Relaxed structures from a DFT study of the C54 TiSi2(001) / 28.8 O atoms per nm² / C54 TiSi2(001) junction

They can include metastable forms and reference structures, such as a clean host or a free molecule. Learned potentials proposed many of the starting structures, and made any amorphous part.

The stack (O17Si58Ti29), relaxed in r2SCAN under constraints:
104
Lattice="8.2279 0 0 -4.114 7.1682 0 0 0 40" pbc="T T F"
Ti 2.057 1.195 6.5
Si 4.834 1.195 6.5
Si 7.508 1.195 6.5
Ti -2.057 3.584 6.5
Si 0.72 3.584 6.5
Si 3.394 3.584 6.5
Si -3.394 5.973 6.5
Si -0.72 5.973 6.5
Ti 2.057 5.973 6.5
Ti 0 0 8.63
Si 2.777 0 8.63
Si 5.451 0 8.63
Si -1.337 2.389 8.63
Si 1.337 2.389 8.63
Ti 4.114 2.389 8.63
Ti 0 4.779 8.63
Si 2.777 4.779 8.63
Si 5.451 4.779 8.63
Si 0.699 1.209 10.842
Si 3.379 1.219 10.815
Ti 6.15 1.216 10.784
Si -0.699 3.564 10.807
Ti 2.066 3.582 10.758
Si 4.842 3.567 10.78
Ti -2.066 5.983 10.757
Si 0.699 5.964 10.792
Si 3.387 5.98 10.753
Si -1.455 4.682 12.833
Si 1.399 4.808 12.84
Si 2.797 2.423 12.945
Si -2.777 7.129 12.901
Si 2.681 7.122 12.875
Si 5.562 2.483 13.012
Ti 4.092 4.802 12.966
Ti -0.067 7.128 12.958
Ti 0.053 2.364 13.122
Si -0.08 5.085 14.635
Si 5.614 0.761 14.867
O 4.004 4.856 14.931
Ti 2.087 1.167 14.982
Ti 3.969 6.828 15.049
O 0.234 1.793 15.199
Ti 4.193 3.009 15.238
Ti -1.044 3.012 15.868
O -2.376 6.755 16.129
O 2.726 2.368 16.459
O 5.395 3.105 16.935
O 3.711 6.488 17.249
O -0.212 3.7 17.384
Si -2.924 6.741 17.645
Si 2.459 2.193 18.071
O 1.218 5.906 18.082
O 1.355 1.041 18.304
O 6.386 1.144 18.383
Si 5.341 2.363 18.397
Si 2.562 6.735 18.418
Si 0.646 4.444 18.517
O -2.271 5.69 18.641
O 3.873 1.754 18.698
O 1.959 3.533 18.81
O 5.687 3.325 19.642
O 3.356 6.297 19.723
O -0.26 4.636 19.865
Si -1.879 4.768 19.916
O -2.445 5.344 21.335
Ti 3.976 6.247 21.485
Si -0.079 1.526 21.93
Si 1.869 4.93 22.005
Ti -2.246 5.111 23.485
Ti 6.045 0.274 23.596
Ti 1.88 2.712 23.591
Si -1.024 2.811 23.635
Si 0.741 0.241 23.715
Si 3.268 0.366 23.713
Si 4.677 2.642 23.714
Si 0.376 5.031 23.726
Si 3.384 5.053 23.742
Ti -0.187 1.505 25.781
Si 2.594 1.482 25.792
Si 5.294 1.499 25.776
Si -1.516 3.905 25.811
Si 1.143 3.879 25.767
Ti 3.933 3.862 25.843
Si -2.928 6.233 25.811
Ti -0.165 6.271 25.838
Si 2.598 6.268 25.765
Ti 1.872 0.298 27.952
Si 4.649 0.298 27.952
Si 7.323 0.298 27.952
Si 0.535 2.687 27.952
Si 3.209 2.687 27.952
Ti 5.986 2.687 27.952
Si -0.905 5.077 27.952
Ti 1.872 5.077 27.952
Si 4.649 5.077 27.952
Si 1.152 1.492 30.083
Ti 3.929 1.492 30.083
Si 6.706 1.492 30.083
Ti -0.185 3.882 30.083
Si 2.592 3.882 30.083
Si 5.266 3.882 30.083
Si -1.522 6.271 30.083
Si 1.152 6.271 30.083
Ti 3.929 6.271 30.083

The stack (O17Si58Ti29), relaxed in r2SCAN under constraints:
104
Lattice="8.2279 0 0 -4.114 7.1682 0 0 0 40" pbc="T T F"
Ti 2.057 1.195 6.5
Si 4.834 1.195 6.5
Si 7.508 1.195 6.5
Ti -2.057 3.584 6.5
Si 0.72 3.584 6.5
Si 3.394 3.584 6.5
Si -3.394 5.973 6.5
Si -0.72 5.973 6.5
Ti 2.057 5.973 6.5
Ti 0 0 8.63
Si 2.777 0 8.63
Si 5.451 0 8.63
Si -1.337 2.389 8.63
Si 1.337 2.389 8.63
Ti 4.114 2.389 8.63
Ti 0 4.779 8.63
Si 2.777 4.779 8.63
Si 5.451 4.779 8.63
Si 0.702 1.206 10.838
Si 3.38 1.219 10.811
Ti 6.152 1.216 10.782
Si -0.699 3.564 10.808
Ti 2.066 3.582 10.756
Si 4.843 3.566 10.782
Ti -2.065 5.981 10.758
Si 0.701 5.965 10.79
Si 3.388 5.979 10.754
Si -1.452 4.679 12.84
Si 1.402 4.811 12.835
Si 2.801 2.424 12.939
Si -2.781 7.125 12.897
Si 2.681 7.123 12.874
Si 5.567 2.474 13.009
Ti 4.092 4.801 12.968
Ti -0.068 7.131 12.955
Ti 0.059 2.362 13.112
Si -0.069 5.102 14.636
Si 5.614 0.742 14.872
O 4 4.855 14.938
Ti 2.085 1.165 14.967
Ti 3.964 6.818 15.048
O 0.235 1.795 15.185
Ti 4.203 3 15.218
Ti -1.029 3.028 15.844
O -2.411 6.766 16.13
O 2.734 2.368 16.431
O 5.428 3.105 16.911
O -0.198 3.678 17.381
O 3.72 6.455 17.385
Si -2.915 6.768 17.656
Si 2.487 2.214 18.045
O 1.189 5.919 18.005
O 1.373 1.073 18.301
O 6.407 1.143 18.415
Si 5.379 2.375 18.378
Si 0.678 4.448 18.482
Si 2.51 6.721 18.482
O 3.906 1.769 18.651
O -2.227 5.743 18.653
O 2.013 3.569 18.767
O 5.725 3.365 19.602
O -0.189 4.635 19.853
Si -1.799 4.784 19.884
O 3.053 6.22 19.904
O -2.348 5.407 21.285
Ti 4.139 6.365 21.405
Si 0.193 1.655 21.759
Si 4.104 1.587 21.856
Ti 6.16 0.499 23.39
Ti 2.107 2.749 23.4
Si -0.77 2.99 23.431
Ti -2.102 5.235 23.385
Si 0.705 5.09 23.524
Si 3.284 5.242 23.452
Si 0.796 0.331 23.602
Si 3.36 0.322 23.599
Si 4.909 2.888 23.568
Ti -0.032 1.644 25.62
Si 2.776 1.616 25.618
Si 5.446 1.626 25.601
Si -1.332 4.033 25.631
Si 1.315 3.981 25.602
Ti 4.078 4.023 25.632
Si 2.757 6.422 25.573
Si -2.786 6.347 25.659
Ti 0.023 6.372 25.675
Ti 2.043 0.428 27.773
Si 4.82 0.428 27.773
Si 7.494 0.428 27.773
Si 0.706 2.817 27.773
Si 3.38 2.817 27.773
Ti 6.157 2.817 27.773
Si -0.734 5.206 27.773
Ti 2.043 5.206 27.773
Si 4.82 5.206 27.773
Si 1.323 1.622 29.903
Ti 4.1 1.622 29.903
Si 6.877 1.622 29.903
Ti -0.014 4.012 29.903
Si 2.763 4.012 29.903
Si 5.437 4.012 29.903
Si -1.351 6.401 29.903
Si 1.323 6.401 29.903
Ti 4.1 6.401 29.903

The stack (O17Si58Ti29), relaxed in r2SCAN under constraints:
104
Lattice="8.2279 0 0 -4.114 7.1682 0 0 0 40" pbc="T T F"
Ti 2.057 1.195 6.5
Si 4.834 1.195 6.5
Si 7.508 1.195 6.5
Ti -2.057 3.584 6.5
Si 0.72 3.584 6.5
Si 3.394 3.584 6.5
Si -3.394 5.973 6.5
Si -0.72 5.973 6.5
Ti 2.057 5.973 6.5
Ti 0 0 8.63
Si 2.777 0 8.63
Si 5.451 0 8.63
Si -1.337 2.389 8.63
Si 1.337 2.389 8.63
Ti 4.114 2.389 8.63
Ti 0 4.779 8.63
Si 2.777 4.779 8.63
Si 5.451 4.779 8.63
Si 0.699 1.208 10.841
Si 3.378 1.219 10.813
Ti 6.151 1.215 10.783
Si -0.699 3.563 10.808
Ti 2.065 3.582 10.757
Si 4.842 3.567 10.781
Ti -2.067 5.982 10.758
Si 0.698 5.966 10.791
Si 3.386 5.979 10.754
Si -1.455 4.68 12.836
Si 1.399 4.811 12.836
Si 2.796 2.423 12.944
Si -2.782 7.126 12.9
Si 2.68 7.122 12.875
Si 5.561 2.476 13.005
Ti 4.09 4.801 12.967
Ti -0.069 7.13 12.958
Ti 0.055 2.362 13.121
Si -0.075 5.093 14.635
Si 5.617 0.754 14.871
O 3.998 4.854 14.936
Ti 2.085 1.16 14.974
Ti 3.964 6.819 15.05
O 0.235 1.792 15.199
Ti 4.2 3.002 15.221
Ti -1.028 3.025 15.862
O -2.402 6.75 16.132
O 2.736 2.368 16.439
O 5.413 3.124 16.917
O -0.196 3.704 17.388
O 3.721 6.442 17.377
Si -2.914 6.751 17.655
Si 2.481 2.207 18.051
O 1.213 5.925 18.072
O 1.366 1.063 18.286
O 6.408 1.156 18.361
Si 5.365 2.373 18.372
Si 0.676 4.454 18.506
Si 2.541 6.742 18.499
O 3.898 1.76 18.668
O -2.248 5.73 18.674
O 2.001 3.557 18.785
O 5.716 3.334 19.616
O -0.211 4.64 19.865
Si -1.827 4.76 19.9
O 3.14 6.344 19.927
O -2.391 5.33 21.31
Ti 4.3 6.618 21.382
Si 2.251 1.158 21.666
Si 0.066 2.026 21.667
Ti -1.986 5.57 23.361
Si 3.301 5.57 23.418
Ti 6.329 0.842 23.474
Si 3.642 0.895 23.539
Ti 2.06 3.114 23.473
Si -0.652 3.302 23.523
Si 0.754 5.519 23.515
Si 0.777 0.646 23.594
Si 4.984 3.077 23.59
Ti 0.096 1.987 25.628
Si 2.861 1.986 25.624
Si -1.272 4.411 25.65
Si 1.4 4.39 25.615
Ti 4.201 4.385 25.614
Si 2.888 6.75 25.597
Si 5.568 1.982 25.658
Si -2.647 6.714 25.651
Ti 0.095 6.76 25.661
Ti 2.152 0.796 27.785
Si 4.928 0.796 27.785
Si 7.603 0.796 27.785
Si 0.815 3.185 27.785
Si 3.489 3.185 27.785
Ti 6.265 3.185 27.785
Si -0.625 5.575 27.785
Ti 2.152 5.575 27.785
Si 4.928 5.575 27.785
Si 1.432 1.991 29.916
Ti 4.209 1.991 29.916
Si 6.985 1.991 29.916
Ti 0.095 4.38 29.916
Si 2.871 4.38 29.916
Si 5.546 4.38 29.916
Si -1.242 6.77 29.916
Si 1.432 6.77 29.916
Ti 4.208 6.77 29.916

The stack (O17Si58Ti29), relaxed in r2SCAN under constraints:
104
Lattice="8.2279 0 0 -4.114 7.1682 0 0 0 40" pbc="T T F"
Ti 2.057 1.195 6.5
Si 4.834 1.195 6.5
Si 7.508 1.195 6.5
Ti -2.057 3.584 6.5
Si 0.72 3.584 6.5
Si 3.394 3.584 6.5
Si -3.394 5.973 6.5
Si -0.72 5.973 6.5
Ti 2.057 5.973 6.5
Ti 0 0 8.63
Si 2.777 0 8.63
Si 5.451 0 8.63
Si -1.337 2.389 8.63
Si 1.337 2.389 8.63
Ti 4.114 2.389 8.63
Ti 0 4.779 8.63
Si 2.777 4.779 8.63
Si 5.451 4.779 8.63
Ti 6.149 1.213 10.749
Ti 2.041 3.593 10.749
Si 0.711 1.168 10.796
Si 3.35 1.241 10.777
Si -0.712 3.57 10.792
Si 4.843 3.59 10.816
Ti -2.048 5.962 10.818
Si 0.73 5.971 10.789
Si 3.394 5.96 10.786
Si 2.624 7.131 12.844
Ti 0.072 2.344 12.932
Si 2.803 2.517 12.943
Si -1.419 4.627 12.932
Si 1.467 4.825 12.912
Ti -0.123 7.159 12.882
Si 5.434 2.329 12.996
Si -2.789 7.142 12.958
Ti 4.097 4.841 13.081
Si -0.041 5.326 14.711
Si 5.491 0.637 14.85
Ti 1.982 1.345 14.993
O 0.137 2.055 14.983
Ti -1.464 3.036 15.123
O 3.919 5.133 15.076
Ti 3.908 7.104 15.066
Ti 2.281 4.469 15.542
O 1.204 0.093 16.517
O 2.48 2.752 16.457
O 6.396 3.095 16.931
O 1.993 5.422 17.156
Si 1.402 0.113 18.122
Si 2.794 2.632 18.074
Si 5.791 2.676 18.333
O 4.265 3.17 18.404
O 2.663 1.077 18.463
Si 1.602 5.16 18.7
O 5.862 1.143 18.828
O -2.446 5.832 18.779
O 0.136 0.737 18.885
O 1.764 3.551 18.913
O 0.092 5.564 19.119
O -1.548 3.481 19.473
Si 7.021 0.405 19.715
Si -1.337 5.119 19.689
O 2.584 5.99 19.699
O 7.142 1.017 21.216
O -1.593 5.119 21.288
Ti -1.403 3.028 21.543
Si 4.368 2.112 21.882
Si 1.07 3.833 21.912
Ti 6.834 0.682 23.321
Ti -1.393 5.333 23.362
Si 1.475 5.431 23.545
Si 3.974 0.563 23.556
Si 4.014 5.536 23.638
Si 1.425 0.471 23.65
Si -0.082 2.898 23.682
Ti 2.721 2.992 23.655
Si 5.506 3.1 23.658
Si 6.136 1.764 25.649
Si 3.454 1.769 25.723
Si -0.704 4.226 25.664
Si 1.98 4.224 25.718
Ti 4.738 4.218 25.743
Si -2.115 6.538 25.706
Ti 0.659 6.578 25.696
Si 3.431 6.628 25.697
Ti 0.695 1.773 25.752
Si -0.062 0.607 27.862
Ti 2.715 0.607 27.862
Si 5.492 0.607 27.862
Ti -1.399 2.997 27.862
Si 1.378 2.997 27.862
Si 4.052 2.997 27.862
Si -2.736 5.386 27.862
Si -0.062 5.386 27.862
Ti 2.715 5.386 27.862
Si -0.679 1.802 29.992
Si 1.995 1.802 29.992
Ti 4.772 1.802 29.992
Si -2.119 4.191 29.992
Ti 0.658 4.191 29.992
Si 3.435 4.191 29.992
Ti -3.456 6.581 29.992
Si -0.679 6.581 29.992
Si 1.995 6.581 29.992

The stack (O17Si58Ti29), relaxed in r2SCAN under constraints:
104
Lattice="8.2279 0 0 -4.114 7.1682 0 0 0 40" pbc="T T F"
Ti 2.057 1.195 6.5
Si 4.834 1.195 6.5
Si 7.508 1.195 6.5
Ti -2.057 3.584 6.5
Si 0.72 3.584 6.5
Si 3.394 3.584 6.5
Si -3.394 5.973 6.5
Si -0.72 5.973 6.5
Ti 2.057 5.973 6.5
Ti 0 0 8.63
Si 2.777 0 8.63
Si 5.451 0 8.63
Si -1.337 2.389 8.63
Si 1.337 2.389 8.63
Ti 4.114 2.389 8.63
Ti 0 4.779 8.63
Si 2.777 4.779 8.63
Si 5.451 4.779 8.63
Si 3.337 1.236 10.743
Ti 2.072 3.57 10.739
Si 0.731 5.964 10.724
Si 0.715 1.192 10.844
Ti 6.175 1.187 10.81
Si -0.728 3.567 10.797
Si 4.846 3.559 10.841
Ti -2.075 5.998 10.778
Si 3.43 5.963 10.833
Ti 4.167 0.029 12.772
Si 1.272 4.723 12.821
Si -1.308 4.877 12.878
Si 7.027 0.016 12.953
Si 5.42 2.329 12.989
Si 2.596 2.396 12.961
Ti 4.122 4.709 13.034
Si 1.458 0.057 13.061
Ti -0.078 2.443 13.1
Si 1.561 6.248 14.68
Si -1.155 6.305 14.937
Ti 3.822 1.565 15.042
Ti -2.065 3.671 15.001
O -0.213 2.986 15.111
Ti 1.492 3.635 15.106
O 4.441 4.74 15.076
Ti 4.224 6.556 15.181
O 5.35 2.131 16.196
O 2.571 2.599 16.366
O 0.416 0.094 16.875
Si 5.502 2.382 17.792
O -1.941 3.813 17.822
Si 2.557 2.766 17.989
Si 1.075 0.169 18.319
O 2.079 4.257 18.42
O 4.05 2.462 18.496
O -1.767 6.341 18.524
O 6.323 1.272 18.6
O 1.513 1.715 18.658
Si -1.676 4.826 19.079
O 4.124 6.934 19.466
O -0.212 4.497 19.691
Si 1.392 4.754 19.824
Si 6.796 0.383 19.864
O 1.665 6.317 20.084
O 5.415 4.485 20.167
O 1.868 3.774 21.019
O 7.058 1.3 21.175
Ti 0.636 2.255 21.39
Si 2.658 0.679 21.698
Si 5.046 4.776 21.759
Ti 2.685 3.55 23.069
Ti 6.829 1.122 23.292
Si 4.163 1.176 23.385
Si -0.125 3.519 23.42
Ti -1.475 5.892 23.425
Si 3.895 5.981 23.389
Si 1.167 0.96 23.477
Si 5.477 3.34 23.454
Si 1.315 5.854 23.461
Si 3.342 2.315 25.427
Si -0.722 4.653 25.54
Si 1.953 4.659 25.483
Ti 4.708 4.686 25.504
Ti 0.599 2.288 25.574
Si 6.056 2.265 25.574
Si -2.183 7.076 25.553
Ti 0.573 7.074 25.55
Si 3.351 7.067 25.554
Si -0.122 1.092 27.687
Ti 2.655 1.092 27.687
Si 5.432 1.092 27.687
Ti -1.459 3.482 27.687
Si 1.318 3.482 27.687
Si 3.992 3.482 27.687
Si -2.796 5.871 27.687
Si -0.122 5.871 27.687
Ti 2.655 5.871 27.687
Si -0.739 2.287 29.818
Si 1.935 2.287 29.818
Ti 4.712 2.287 29.818
Si -2.178 4.676 29.818
Ti 0.598 4.676 29.818
Si 3.375 4.676 29.818
Ti -3.516 7.066 29.818
Si -0.739 7.066 29.818
Si 1.935 7.066 29.818

The stack (O17Si58Ti29), relaxed in r2SCAN under constraints:
104
Lattice="8.2279 0 0 -4.114 7.1682 0 0 0 40" pbc="T T F"
Ti 2.057 1.195 6.5
Si 4.834 1.195 6.5
Si 7.508 1.195 6.5
Ti -2.057 3.584 6.5
Si 0.72 3.584 6.5
Si 3.394 3.584 6.5
Si -3.394 5.973 6.5
Si -0.72 5.973 6.5
Ti 2.057 5.973 6.5
Ti 0 0 8.63
Si 2.777 0 8.63
Si 5.451 0 8.63
Si -1.337 2.389 8.63
Si 1.337 2.389 8.63
Ti 4.114 2.389 8.63
Ti 0 4.779 8.63
Si 2.777 4.779 8.63
Si 5.451 4.779 8.63
Ti 2.075 3.573 10.741
Si 0.734 1.174 10.816
Si 3.349 1.218 10.786
Ti 6.16 1.196 10.796
Si -0.741 3.578 10.761
Si 4.859 3.56 10.81
Ti -2.074 5.992 10.775
Si 0.705 5.984 10.767
Si 3.409 5.977 10.814
Si 1.346 4.737 12.79
Ti 4.149 0.089 12.891
Si 2.769 2.397 12.93
Si -1.274 4.843 12.862
Si 6.906 0.034 12.952
Ti -0.006 2.413 12.964
Si 5.527 2.368 12.979
Ti 4.165 4.719 12.964
Si -2.788 7.128 13.016
Si 1.602 6.078 14.686
Si -0.837 6.098 14.932
O 0.062 2.615 14.978
Ti -1.597 3.536 15.019
O 4.45 4.531 15.04
Ti 1.611 1.533 15.057
Ti 4.109 2.637 15.061
Ti 4.122 6.362 15.112
O 5.618 2.361 16.415
O 0.889 0.283 16.489
O 2.65 2.543 16.506
Si 5.614 2.292 18.041
Si -2.876 7.149 18.045
Si 2.618 2.663 18.129
O -1.847 5.935 18.25
O -1.51 3.364 18.547
O 4.153 2.696 18.614
O 5.959 0.853 18.673
O 1.812 1.356 18.697
O 3.995 6.615 18.693
O 1.889 3.949 18.788
Si -1.582 4.769 19.343
Si 7.018 0.128 19.669
O -0.157 5.108 19.978
Si 1.385 4.703 20.14
O 2.196 6.06 20.43
O 5.532 4.672 20.52
O -0.449 1.135 20.652
O 1.46 3.72 21.44
Ti 1.063 1.794 21.556
Si 3.222 0.604 21.878
Si 5.376 3.9 21.991
Ti 5.27 1.754 23.528
Ti 1.243 4.084 23.539
Si -0.061 6.416 23.593
Ti -2.849 6.536 23.605
Si -0.143 1.674 23.704
Si 2.558 1.889 23.741
Si 3.827 4.184 23.669
Si -1.36 4.253 23.708
Si 2.486 6.579 23.696
Si 4.619 2.981 25.734
Si 0.533 0.573 25.776
Ti 3.297 0.557 25.775
Si 6.049 0.563 25.774
Ti -0.833 2.952 25.796
Si 1.913 2.985 25.82
Si 0.526 5.339 25.805
Si -2.166 5.352 25.763
Ti 3.284 5.366 25.824
Ti 1.22 1.766 27.939
Si 3.997 1.766 27.939
Si 6.671 1.766 27.939
Si -0.117 4.155 27.939
Si 2.557 4.155 27.939
Ti 5.334 4.155 27.939
Si -1.557 6.544 27.939
Ti 1.22 6.544 27.939
Si 3.997 6.544 27.939
Si 1.94 0.571 30.07
Si 4.614 0.571 30.07
Ti 7.391 0.571 30.07
Si 0.5 2.96 30.07
Ti 3.277 2.96 30.07
Si 6.054 2.96 30.07
Ti -0.837 5.35 30.07
Si 1.94 5.35 30.07
Si 4.614 5.35 30.07

The stack (O17Si58Ti29), relaxed in r2SCAN under constraints:
104
Lattice="8.2279 0 0 -4.114 7.1682 0 0 0 40" pbc="T T F"
Ti 2.057 1.195 6.5
Si 4.834 1.195 6.5
Si 7.508 1.195 6.5
Ti -2.057 3.584 6.5
Si 0.72 3.584 6.5
Si 3.394 3.584 6.5
Si -3.394 5.973 6.5
Si -0.72 5.973 6.5
Ti 2.057 5.973 6.5
Ti 0 0 8.63
Si 2.777 0 8.63
Si 5.451 0 8.63
Si -1.337 2.389 8.63
Si 1.337 2.389 8.63
Ti 4.114 2.389 8.63
Ti 0 4.779 8.63
Si 2.777 4.779 8.63
Si 5.451 4.779 8.63
Si 3.367 1.217 10.737
Si 0.676 1.196 10.834
Ti 6.162 1.201 10.787
Si -0.695 3.533 10.808
Ti 2.037 3.606 10.764
Si 4.827 3.597 10.788
Si 0.757 5.946 10.792
Ti -2.058 5.97 10.757
Si 3.39 5.961 10.79
Ti 4.1 0.022 12.835
Si 2.817 2.416 12.81
Si -1.38 4.691 12.802
Si 1.415 0.004 12.867
Si 2.698 7.083 12.935
Si 5.435 2.393 12.974
Ti 4.141 4.805 13.037
Ti 0.039 2.321 13.137
Si 1.408 4.805 13.054
Si -0.23 5.567 14.662
Si 5.707 0.907 14.876
Ti 2.456 1.151 14.938
Ti 5.99 3.797 15.041
O 4.573 5.059 14.978
Ti 4.183 7.014 15.036
O 0.532 1.841 15.071
Ti 0.778 3.628 15.891
O 2.62 2.713 16.291
O -2.495 7.104 16.446
O -1.034 3.254 16.662
O 1.338 4.971 17.115
O 4.854 3.104 17.691
Si 3.314 2.588 17.759
Si 6.387 2.663 17.937
Si 1.972 0.061 18.017
O 3.269 1.028 18.192
O 6.49 1.113 18.329
Si 1.872 4.954 18.625
O -1.81 5.802 18.693
O 2.492 3.459 18.849
O 0.755 0.702 18.862
O 3.085 5.935 19.046
O -1.186 3.368 19.273
Si 7.489 0.318 19.361
O 0.623 5.323 19.602
Si -0.937 4.951 19.724
O 7.317 0.751 20.911
O -1.472 4.8 21.234
Ti -1.276 2.697 21.371
Si 4.526 1.703 21.706
Si 1.214 3.38 21.763
Ti 6.954 0.292 23.14
Ti -1.272 4.952 23.27
Si 4.097 0.177 23.392
Si 1.608 5.028 23.368
Si 1.542 0.092 23.493
Si 0.034 2.496 23.525
Ti 2.858 2.596 23.493
Si 5.636 2.705 23.494
Si 4.137 5.158 23.483
Si 6.262 1.366 25.481
Si -0.571 3.822 25.519
Ti 0.782 6.182 25.528
Si 3.55 6.245 25.533
Ti 0.819 1.384 25.598
Si 3.584 1.378 25.564
Si 2.108 3.831 25.553
Ti 4.868 3.827 25.578
Si -1.995 6.159 25.554
Si 0.062 0.217 27.701
Ti 2.839 0.217 27.701
Si 5.616 0.217 27.701
Ti -1.275 2.606 27.701
Si 1.502 2.606 27.701
Si 4.176 2.606 27.701
Si -2.612 4.995 27.701
Si 0.062 4.995 27.701
Ti 2.839 4.995 27.701
Si -0.555 1.411 29.832
Si 2.119 1.411 29.832
Ti 4.896 1.411 29.832
Si -1.995 3.801 29.832
Ti 0.782 3.801 29.832
Si 3.559 3.801 29.832
Ti -3.332 6.19 29.832
Si -0.555 6.19 29.832
Si 2.119 6.19 29.832

The stack (O17Si60Ti30), relaxed in r2SCAN under constraints:
107
Lattice="8.2279 0 0 -4.114 7.1682 0 0 0 40" pbc="T T F"
Ti 2.057 1.195 6.5
Si 4.834 1.195 6.5
Si 7.508 1.195 6.5
Ti -2.057 3.584 6.5
Si 0.72 3.584 6.5
Si 3.394 3.584 6.5
Si -3.394 5.973 6.5
Si -0.72 5.973 6.5
Ti 2.057 5.973 6.5
Ti 0 0 8.63
Si 2.777 0 8.63
Si 5.451 0 8.63
Si -1.337 2.389 8.63
Si 1.337 2.389 8.63
Ti 4.114 2.389 8.63
Ti 0 4.779 8.63
Si 2.777 4.779 8.63
Si 5.451 4.779 8.63
Si 0.7 1.207 10.841
Si 3.378 1.222 10.808
Ti 6.151 1.218 10.786
Si -0.702 3.565 10.809
Ti 2.065 3.582 10.755
Si 4.844 3.565 10.787
Ti -2.066 5.982 10.759
Si 0.699 5.966 10.788
Si 3.387 5.98 10.757
Si -1.456 4.684 12.841
Si 1.403 4.815 12.831
Si 2.797 2.421 12.939
Si -2.788 7.122 12.901
Ti -0.076 7.135 12.946
Si 2.672 7.125 12.88
Si 5.57 2.468 13.023
Ti 4.089 4.798 12.974
Ti 0.06 2.366 13.112
Si -0.066 5.118 14.629
Si 5.588 0.697 14.883
O 3.997 4.843 14.948
Ti 2.075 1.173 14.969
Ti 3.953 6.809 15.048
O 0.223 1.801 15.189
Ti 4.21 2.987 15.224
Ti -1.015 3.047 15.847
O -2.43 6.765 16.124
O 2.723 2.373 16.448
O 5.449 3.035 16.929
O -0.133 3.768 17.353
O 3.703 6.439 17.397
Si -2.928 6.753 17.65
Si 2.478 2.163 18.052
O 1.335 1.057 18.297
Si 5.339 2.312 18.393
O 1.281 5.915 18.379
Si 0.71 4.408 18.543
O 6.441 1.154 18.557
O 3.886 1.647 18.629
O -2.144 5.741 18.604
Si 2.652 6.744 18.647
O 2.02 3.499 18.835
O 5.508 3.393 19.583
O -0.313 4.412 19.862
Si -1.945 4.764 19.856
O 3.527 6.387 19.937
O -2.232 5.319 21.353
Ti 4.212 6.353 21.724
Ti -0.02 4.306 21.963
Si 0.987 6.685 22.006
Si 0.167 1.716 22.138
Si 2.465 4.578 22.184
Si 4.141 1.773 22.316
Si 0.935 0.432 23.99
Ti 6.363 0.546 23.955
Ti 2.14 2.842 23.986
Si -0.645 2.94 24.048
Ti -1.897 5.273 23.953
Si 3.432 0.411 24.094
Si 5.087 2.956 24.094
Si 0.802 5.347 24.08
Si 3.656 5.283 24.078
Si 2.941 6.469 26.147
Ti 0.158 1.678 26.166
Si 2.941 1.69 26.165
Si 5.587 1.689 26.158
Si -1.182 4.113 26.185
Si 1.48 4.078 26.161
Ti 4.252 4.075 26.211
Si -2.631 6.429 26.18
Ti 0.155 6.475 26.215
Ti 2.211 0.489 28.326
Si 4.988 0.489 28.326
Si 7.662 0.489 28.326
Si 0.874 2.879 28.326
Si 3.548 2.879 28.326
Ti 6.325 2.879 28.326
Si -0.566 5.268 28.326
Ti 2.211 5.268 28.326
Si 4.988 5.268 28.326
Si 1.491 1.684 30.456
Ti 4.268 1.684 30.456
Si 7.045 1.684 30.456
Ti 0.154 4.074 30.456
Si 2.931 4.074 30.456
Si 5.605 4.074 30.456
Si -1.183 6.463 30.456
Si 1.491 6.463 30.456
Ti 4.268 6.463 30.456

The stack (O17Si58Ti29), relaxed in r2SCAN under constraints:
104
Lattice="8.2279 0 0 -4.114 7.1682 0 0 0 40" pbc="T T F"
Ti 2.057 1.195 6.5
Si 4.834 1.195 6.5
Si 7.508 1.195 6.5
Ti -2.057 3.584 6.5
Si 0.72 3.584 6.5
Si 3.394 3.584 6.5
Si -3.394 5.973 6.5
Si -0.72 5.973 6.5
Ti 2.057 5.973 6.5
Ti 0 0 8.63
Si 2.777 0 8.63
Si 5.451 0 8.63
Si -1.337 2.389 8.63
Si 1.337 2.389 8.63
Ti 4.114 2.389 8.63
Ti 0 4.779 8.63
Si 2.777 4.779 8.63
Si 5.451 4.779 8.63
Si 0.694 1.211 10.849
Si 3.38 1.21 10.812
Ti 6.148 1.215 10.779
Si -0.695 3.558 10.802
Ti 2.06 3.585 10.751
Si 4.836 3.574 10.776
Ti -2.068 5.984 10.758
Si 0.702 5.963 10.801
Si 3.381 5.98 10.752
Si -1.459 4.666 12.822
Si 2.797 2.424 12.905
Si 1.408 4.798 12.856
Si -2.777 7.138 12.907
Si 2.687 7.136 12.871
Si 5.555 2.489 12.989
Ti 4.096 4.813 12.958
Ti -0.069 7.117 12.977
Ti 0.048 2.365 13.133
Si -0.096 5.036 14.644
Si 5.613 0.791 14.857
O 4.01 4.922 14.94
Ti 2.155 1.179 15.024
Ti 3.916 6.85 15.049
O 0.273 1.75 15.209
Ti 4.248 3.088 15.274
Ti -0.913 2.99 15.968
O 2.831 2.455 16.149
O -2.401 6.81 16.136
O 5.467 3.139 16.902
O 3.721 6.522 17.336
O -0.086 3.596 17.478
Si -2.915 6.826 17.659
O 1.263 5.819 18.064
O 6.323 1.14 18.345
O 1.333 1.087 18.388
Si 5.297 2.375 18.353
Si 2.528 6.738 18.46
O 3.85 1.745 18.649
Si 0.719 4.393 18.619
O -2.255 5.732 18.607
O 1.98 3.528 19.14
Si 2.38 1.963 19.288
O 5.649 3.359 19.582
O -0.276 4.677 19.886
Si -1.889 4.788 19.865
O 3.143 6.339 19.877
O -2.475 5.383 21.258
Ti 4.229 6.647 21.361
Si 2.085 1.276 21.52
Si -0.134 2.028 21.649
Si 3.555 0.878 23.326
Ti -2.15 5.576 23.337
Ti 6.195 0.88 23.384
Ti 1.913 3.195 23.381
Si 0.603 5.595 23.426
Si 3.154 5.602 23.366
Si 4.83 3.106 23.518
Si -0.798 3.348 23.467
Si 0.608 0.639 23.59
Si 2.736 2.006 25.503
Si 1.239 4.429 25.537
Si 2.732 6.788 25.525
Ti -0.053 2.026 25.565
Si 5.414 2.014 25.581
Si -1.41 4.442 25.59
Ti 4.049 4.409 25.551
Si -2.793 6.731 25.612
Ti -0.066 6.802 25.573
Ti 2.008 0.826 27.71
Si 4.785 0.826 27.71
Si 7.459 0.826 27.71
Si 0.671 3.216 27.71
Si 3.345 3.216 27.71
Ti 6.122 3.216 27.71
Si -0.768 5.605 27.71
Ti 2.008 5.605 27.71
Si 4.785 5.605 27.71
Si 1.288 2.021 29.841
Ti 4.065 2.021 29.841
Si 6.842 2.021 29.841
Ti -0.049 4.41 29.841
Si 2.728 4.41 29.841
Si 5.402 4.41 29.841
Si -1.386 6.8 29.841
Si 1.288 6.8 29.841
Ti 4.065 6.8 29.841
